Relaxed point defects in TiO2 (Pbcn)

Each is one defect in a periodic cell, named by the atoms that it adds and removes. Nearby atoms may have rearranged, and its site needn't be the most stable one. Unless it was free, the lattice is the bulk crystal's, which may come from another functional.

One interstitial V atom (O64Ti32V, charge +3, atomic moments summing to 1.9 μB), relaxed in HSE06:
97
Lattice="9.0906 -5.5134 0 9.0906 5.5134 0 0 -5.5134 9.7876" pbc="T T T"
O 5.775 -3.406 0.418
O 10.319 -3.396 0.418
O 1.045 -0.638 0.404
O 5.584 -0.629 0.361
O 10.112 -0.645 0.385
O 14.681 -0.645 0.4
O 5.779 2.126 0.407
O 10.339 2.123 0.388
Ti 9.106 -4.571 1.236
Ti 2.275 -1.783 1.222
Ti 6.83 -1.757 1.191
Ti 11.366 -1.752 1.222
Ti 4.535 0.945 1.204
Ti 9.108 0.969 1.194
Ti 13.621 0.968 1.248
Ti 15.899 -1.757 1.252
O 7.863 -3.388 2.037
O 12.413 -3.394 2.024
O 3.502 -0.639 2.039
O 8.048 -0.647 2.044
O 7.865 2.108 2.026
O 12.618 -0.645 2.057
O 17.145 -0.629 2.083
O 12.391 2.125 2.054
O 1.222 -2.09 2.848
O 5.777 -2.106 2.835
O 10.345 -2.094 2.837
O 14.886 -2.121 2.839
O 5.582 0.631 2.813
O 10.12 0.658 2.825
O 5.582 -4.858 2.86
O 10.113 -4.848 2.867
Ti 6.791 -3.614 3.547
Ti 11.412 -3.706 3.595
Ti 6.845 1.738 3.595
Ti 11.299 1.832 3.629
Ti 9.067 -6.482 3.669
Ti 4.51 -0.955 3.678
Ti 9.082 -0.976 3.656
Ti 13.661 -0.978 3.654
O 12.6 -4.866 4.482
O 3.303 -2.103 4.514
O 7.842 -2.095 4.495
O 12.436 -2.096 4.489
O 16.962 -2.129 4.491
O 8.064 0.637 4.49
O 12.547 0.645 4.476
O 8.007 -4.816 4.579
O 5.617 -6.219 5.313
O 10.141 -6.121 5.295
O 5.768 -3.486 5.317
O 14.879 -3.482 5.26
O 1.226 -3.4 5.29
O 10.391 -3.352 5.253
O 5.573 -0.676 5.28
O 10.133 -0.648 5.287
Ti 11.356 -7.301 6.135
V 6.822 -4.92 6.124
Ti 13.598 -4.592 6.135
Ti 4.245 -4.549 6.095
Ti 9.391 -4.541 6.133
Ti 15.903 -2.117 6.114
Ti 11.372 -1.788 6.094
Ti 6.821 -1.746 6.116
Ti 9.128 0.925 6.095
O 8.014 -6.216 6.916
O 12.596 -6.163 6.943
O 7.881 -3.474 6.922
O 12.413 -3.4 6.939
O 12.585 -0.609 6.938
O 16.939 -3.479 6.97
O 3.249 -3.354 6.973
O 8.066 -0.673 6.951
O 5.764 -7.644 7.741
O 10.293 -7.609 7.739
O 1.039 -4.863 7.747
O 14.666 -4.876 7.739
O 5.632 -4.817 7.655
O 5.798 -2.097 7.735
O 10.335 -2.104 7.715
O 10.181 -4.869 7.752
Ti 4.569 -6.482 8.565
Ti 9.072 -6.491 8.58
Ti 13.648 -6.49 8.575
Ti 15.884 -3.775 8.633
Ti 2.228 -3.706 8.632
Ti 11.428 -3.684 8.599
Ti 9.129 -0.953 8.552
Ti 6.852 -3.613 8.679
O 7.841 -7.632 9.39
O 12.385 -7.607 9.392
O 8.057 -4.86 9.371
O 12.61 -4.855 9.404
O 17.148 -4.881 9.417
O 3.526 -4.849 9.364
O 7.862 -2.102 9.397
O 12.414 -2.091 9.381

One interstitial V atom (O64Ti32V, charge +2, atomic moments summing to 2.7 μB), relaxed in HSE06:
97
Lattice="9.0906 -5.5134 0 9.0906 5.5134 0 0 -5.5134 9.7876" pbc="T T T"
O 5.778 -3.41 0.411
O 10.316 -3.394 0.414
O 14.681 -0.651 0.396
O 1.044 -0.641 0.397
O 5.582 -0.638 0.378
O 10.119 -0.638 0.4
O 5.781 2.119 0.405
O 10.337 2.121 0.391
Ti 9.092 -4.562 1.235
Ti 2.275 -1.777 1.222
Ti 6.829 -1.775 1.21
Ti 11.364 -1.755 1.221
Ti 15.901 -1.775 1.235
Ti 4.547 0.952 1.206
Ti 9.1 0.971 1.192
Ti 13.629 0.971 1.249
O 7.859 -3.394 2.039
O 12.415 -3.393 2.029
O 8.048 -0.65 2.047
O 3.504 -0.642 2.047
O 12.61 -0.639 2.044
O 7.861 2.105 2.033
O 17.147 -0.638 2.066
O 12.393 2.122 2.051
O 10.123 -4.848 2.85
O 1.229 -2.09 2.845
O 5.778 -2.107 2.838
O 10.34 -2.093 2.837
O 14.882 -2.119 2.834
O 5.584 0.636 2.821
O 10.115 0.66 2.831
O 5.581 -4.857 2.854
Ti 11.41 -3.711 3.602
Ti 6.803 -3.646 3.598
Ti 13.65 -0.98 3.646
Ti 6.836 1.751 3.616
Ti 11.295 1.837 3.628
Ti 9.062 -6.468 3.666
Ti 4.52 -0.963 3.674
Ti 9.084 -0.971 3.658
O 12.603 -4.863 4.484
O 8.05 -4.844 4.531
O 3.308 -2.104 4.514
O 7.844 -2.104 4.497
O 12.424 -2.098 4.485
O 16.961 -2.116 4.483
O 8.06 0.639 4.491
O 12.536 0.647 4.471
O 5.574 -6.195 5.28
O 10.154 -6.132 5.293
O 5.756 -3.474 5.306
O 14.875 -3.468 5.262
O 1.223 -3.4 5.29
O 10.387 -3.362 5.254
O 5.579 -0.672 5.282
O 10.127 -0.651 5.288
Ti 6.819 -7.549 6.116
Ti 11.367 -7.306 6.139
V 6.819 -4.948 6.116
Ti 4.255 -4.558 6.089
Ti 9.383 -4.558 6.139
Ti 13.615 -4.575 6.125
Ti 6.82 -1.753 6.115
Ti 11.362 -1.793 6.093
Ti 9.113 0.94 6.104
O 12.602 -6.165 6.942
O 7.883 -3.473 6.924
O 12.417 -3.398 6.94
O 8.06 -0.672 6.948
O 12.575 -0.619 6.939
O 8.064 -6.196 6.951
O 16.945 -3.467 6.968
O 3.254 -3.36 6.977
O 5.767 -7.63 7.748
O 10.305 -7.612 7.744
O 1.037 -4.863 7.746
O 14.671 -4.874 7.738
O 5.589 -4.844 7.701
O 5.795 -2.105 7.733
O 10.329 -2.105 7.716
O 10.193 -4.866 7.759
Ti 4.576 -6.467 8.566
Ti 9.078 -6.494 8.585
Ti 13.646 -6.484 8.573
Ti 15.893 -3.762 8.613
Ti 2.228 -3.711 8.626
Ti 11.433 -3.677 8.601
Ti 6.836 -3.646 8.63
Ti 9.119 -0.962 8.558
O 7.846 -7.632 9.397
O 12.389 -7.605 9.393
O 8.057 -4.858 9.376
O 12.615 -4.854 9.398
O 17.146 -4.877 9.409
O 3.515 -4.849 9.38
O 7.86 -2.105 9.392
O 12.408 -2.089 9.385

One interstitial V atom (O64Ti32V, charge +1, atomic moments summing to 1.8 μB), relaxed in HSE06:
97
Lattice="9.0906 -5.5134 0 9.0906 5.5134 0 0 -5.5134 9.7876" pbc="T T T"
O 5.777 -3.401 0.4
O 10.319 -3.391 0.402
O 1.045 -0.636 0.389
O 5.576 -0.634 0.382
O 10.118 -0.637 0.402
O 14.679 -0.64 0.388
O 5.774 2.132 0.408
O 10.332 2.124 0.39
Ti 9.087 -4.541 1.227
Ti 2.273 -1.775 1.216
Ti 6.827 -1.768 1.203
Ti 11.363 -1.767 1.215
Ti 15.897 -1.77 1.229
Ti 4.547 0.971 1.203
Ti 9.093 0.978 1.193
Ti 13.632 0.976 1.236
O 7.86 -3.381 2.024
O 12.407 -3.39 2.029
O 3.499 -0.637 2.043
O 8.045 -0.64 2.043
O 12.606 -0.639 2.029
O 17.148 -0.634 2.049
O 7.858 2.114 2.031
O 12.394 2.124 2.039
O 5.578 -4.848 2.842
O 10.119 -4.842 2.843
O 1.229 -2.087 2.834
O 5.773 -2.089 2.826
O 10.333 -2.085 2.831
O 14.879 -2.105 2.832
O 5.581 0.652 2.821
O 10.114 0.666 2.826
Ti 11.387 -3.702 3.623
Ti 6.799 -3.639 3.611
Ti 13.636 -0.962 3.639
Ti 6.83 1.771 3.62
Ti 11.315 1.827 3.631
Ti 9.073 -6.463 3.652
Ti 4.519 -0.953 3.661
Ti 9.085 -0.957 3.655
O 12.534 0.642 4.445
O 12.599 -4.857 4.48
O 8.045 -4.84 4.502
O 3.314 -2.103 4.499
O 7.846 -2.09 4.491
O 12.42 -2.091 4.48
O 16.96 -2.103 4.476
O 8.056 0.654 4.487
O 10.372 -3.361 5.245
O 5.575 -6.172 5.271
O 10.161 -6.153 5.28
O 1.228 -3.402 5.284
O 5.756 -3.43 5.283
O 14.869 -3.45 5.259
O 5.577 -0.654 5.276
O 10.121 -0.645 5.282
Ti 6.818 -7.503 6.109
Ti 11.379 -7.319 6.133
V 6.816 -4.899 6.111
Ti 4.317 -4.591 6.084
Ti 9.316 -4.593 6.131
Ti 13.616 -4.56 6.113
Ti 11.345 -1.805 6.086
Ti 6.819 -1.734 6.11
Ti 9.109 0.953 6.104
O 8.061 -6.172 6.946
O 12.604 -6.158 6.935
O 7.878 -3.429 6.935
O 12.408 -3.401 6.935
O 8.058 -0.654 6.943
O 12.566 -0.641 6.938
O 3.266 -3.359 6.975
O 16.948 -3.45 6.959
O 5.766 -7.616 7.741
O 10.304 -7.605 7.737
O 1.037 -4.856 7.736
O 14.67 -4.859 7.73
O 5.588 -4.837 7.719
O 5.788 -2.09 7.726
O 10.32 -2.102 7.718
O 10.189 -4.869 7.771
Ti 4.561 -6.463 8.566
Ti 9.09 -6.474 8.582
Ti 13.64 -6.471 8.563
Ti 2.247 -3.702 8.594
Ti 11.409 -3.686 8.585
Ti 15.895 -3.742 8.598
Ti 6.835 -3.637 8.606
Ti 9.117 -0.952 8.561
O 7.844 -7.617 9.386
O 12.391 -7.597 9.387
O 17.145 -4.861 9.396
O 3.515 -4.843 9.375
O 8.056 -4.849 9.375
O 12.611 -4.847 9.39
O 7.861 -2.086 9.392
O 12.404 -2.086 9.382

One interstitial V atom (O64Ti32V, atomic moments summing to 0.9 μB), loosely relaxed in HSE06:
97
Lattice="9.0906 -5.5134 0 9.0906 5.5134 0 0 -5.5134 9.7876" pbc="T T T"
O 5.779 -3.407 0.409
O 10.317 -3.391 0.403
O 1.047 -0.637 0.391
O 5.578 -0.637 0.384
O 10.123 -0.634 0.409
O 14.68 -0.645 0.387
O 5.774 2.128 0.407
O 10.334 2.124 0.392
Ti 9.079 -4.541 1.232
Ti 2.272 -1.776 1.215
Ti 6.825 -1.78 1.211
Ti 11.363 -1.765 1.216
Ti 15.899 -1.781 1.221
Ti 4.554 0.973 1.199
Ti 9.092 0.976 1.19
Ti 13.633 0.976 1.237
O 7.86 -3.384 2.026
O 12.408 -3.39 2.028
O 3.497 -0.638 2.041
O 8.044 -0.645 2.044
O 12.602 -0.635 2.022
O 17.146 -0.637 2.047
O 7.857 2.106 2.022
O 12.392 2.124 2.038
O 5.573 -4.845 2.835
O 10.119 -4.839 2.842
O 1.23 -2.085 2.832
O 5.767 -2.085 2.827
O 10.33 -2.084 2.832
O 14.879 -2.106 2.829
O 5.58 0.649 2.816
O 10.11 0.665 2.831
Ti 11.387 -3.704 3.622
Ti 6.79 -3.646 3.633
Ti 13.638 -0.959 3.646
Ti 6.824 1.773 3.623
Ti 11.307 1.832 3.631
Ti 9.067 -6.465 3.661
Ti 4.515 -0.953 3.657
Ti 9.084 -0.954 3.657
O 16.971 -2.12 4.449
O 12.518 0.648 4.439
O 12.591 -4.863 4.476
O 8.051 -4.849 4.507
O 3.313 -2.105 4.498
O 7.845 -2.092 4.491
O 12.414 -2.094 4.478
O 8.054 0.65 4.488
O 5.539 -6.124 5.235
O 14.842 -3.473 5.229
O 10.375 -3.364 5.243
O 10.163 -6.159 5.282
O 1.225 -3.402 5.285
O 5.74 -3.404 5.29
O 5.576 -0.655 5.273
O 10.12 -0.653 5.282
Ti 6.817 -7.483 6.109
Ti 11.378 -7.322 6.135
V 6.818 -4.879 6.11
Ti 4.316 -4.591 6.076
Ti 9.315 -4.592 6.14
Ti 13.623 -4.56 6.103
Ti 11.346 -1.809 6.083
Ti 6.819 -1.736 6.11
Ti 9.102 0.954 6.113
O 12.604 -6.167 6.935
O 7.895 -3.401 6.929
O 12.412 -3.4 6.933
O 8.059 -0.654 6.947
O 12.565 -0.646 6.935
O 8.097 -6.124 6.983
O 16.973 -3.472 6.989
O 3.264 -3.363 6.976
O 10.311 -7.608 7.739
O 1.044 -4.862 7.741
O 14.672 -4.863 7.729
O 5.581 -4.846 7.71
O 5.789 -2.092 7.727
O 10.322 -2.103 7.719
O 5.754 -7.634 7.769
O 10.206 -4.864 7.78
Ti 4.567 -6.465 8.558
Ti 9.088 -6.472 8.574
Ti 13.64 -6.466 8.561
Ti 2.246 -3.703 8.597
Ti 11.416 -3.681 8.584
Ti 15.901 -3.739 8.594
Ti 6.844 -3.645 8.582
Ti 9.12 -0.953 8.564
O 7.845 -7.618 9.39
O 12.394 -7.596 9.386
O 17.146 -4.864 9.401
O 3.515 -4.839 9.377
O 8.062 -4.846 9.382
O 12.616 -4.847 9.385
O 7.868 -2.083 9.392
O 12.404 -2.084 9.384

One interstitial V atom (O64Ti32V, charge -1), loosely relaxed in HSE06:
97
Lattice="9.0906 -5.5134 0 9.0906 5.5134 0 0 -5.5134 9.7876" pbc="T T T"
O 5.785 -3.418 0.401
O 10.316 -3.4 0.411
O 5.578 -0.663 0.399
O 14.683 -0.658 0.388
O 1.054 -0.65 0.39
O 10.131 -0.646 0.423
O 5.771 2.113 0.41
O 10.33 2.106 0.4
Ti 2.275 -1.786 1.222
Ti 6.825 -1.817 1.241
Ti 11.364 -1.792 1.223
Ti 15.906 -1.817 1.202
Ti 4.583 0.971 1.19
Ti 9.077 0.966 1.193
Ti 13.652 0.967 1.248
Ti 9.053 -4.543 1.253
O 7.865 -3.4 2.034
O 12.414 -3.4 2.034
O 17.15 -0.664 2.046
O 12.597 -0.647 2.021
O 7.854 2.096 2.041
O 12.4 2.106 2.043
O 3.494 -0.65 2.054
O 8.046 -0.658 2.055
O 5.56 -4.859 2.836
O 1.237 -2.107 2.833
O 5.756 -2.081 2.834
O 10.329 -2.093 2.84
O 14.881 -2.112 2.83
O 5.581 0.653 2.831
O 10.11 0.652 2.844
O 10.126 -4.856 2.851
Ti 11.39 -3.72 3.623
Ti 13.634 -0.965 3.63
Ti 11.322 1.811 3.634
Ti 9.068 -6.486 3.669
Ti 6.781 -3.677 3.733
Ti 4.518 -0.964 3.655
Ti 9.087 -0.961 3.662
Ti 6.814 1.784 3.655
O 8.071 -4.941 4.512
O 12.594 -4.861 4.49
O 3.315 -2.11 4.506
O 7.843 -2.101 4.503
O 12.416 -2.1 4.483
O 16.964 -2.135 4.473
O 8.047 0.644 4.499
O 12.524 0.64 4.452
O 5.572 -6.108 5.21
O 10.368 -3.378 5.24
O 10.165 -6.188 5.297
O 1.231 -3.412 5.291
O 5.708 -3.38 5.342
O 14.848 -3.432 5.261
O 10.116 -0.66 5.289
O 5.582 -0.637 5.277
Ti 6.82 -7.373 6.115
Ti 11.386 -7.333 6.147
V 6.819 -4.88 6.114
Ti 4.352 -4.599 6.102
Ti 9.285 -4.601 6.128
Ti 13.634 -4.544 6.109
Ti 11.344 -1.82 6.084
Ti 6.82 -1.714 6.116
Ti 9.096 0.969 6.12
O 12.612 -6.173 6.941
O 7.93 -3.381 6.89
O 12.41 -3.412 6.94
O 12.565 -0.675 6.934
O 8.068 -6.107 7.02
O 3.273 -3.376 6.993
O 16.973 -3.431 6.97
O 8.056 -0.638 6.955
O 10.312 -7.613 7.746
O 1.047 -4.86 7.739
O 5.568 -4.94 7.717
O 14.683 -4.869 7.73
O 5.795 -2.1 7.728
O 10.323 -2.11 7.723
O 5.767 -7.648 7.758
O 10.205 -4.871 7.778
Ti 6.855 -3.674 8.499
Ti 4.572 -6.485 8.563
Ti 9.094 -6.479 8.601
Ti 13.64 -6.474 8.569
Ti 2.246 -3.718 8.608
Ti 11.406 -3.7 8.595
Ti 15.914 -3.731 8.573
Ti 9.122 -0.962 8.577
O 7.848 -7.625 9.399
O 12.398 -7.605 9.391
O 3.512 -4.855 9.38
O 8.078 -4.859 9.392
O 12.62 -4.861 9.384
O 17.149 -4.861 9.399
O 7.883 -2.08 9.396
O 12.401 -2.105 9.396
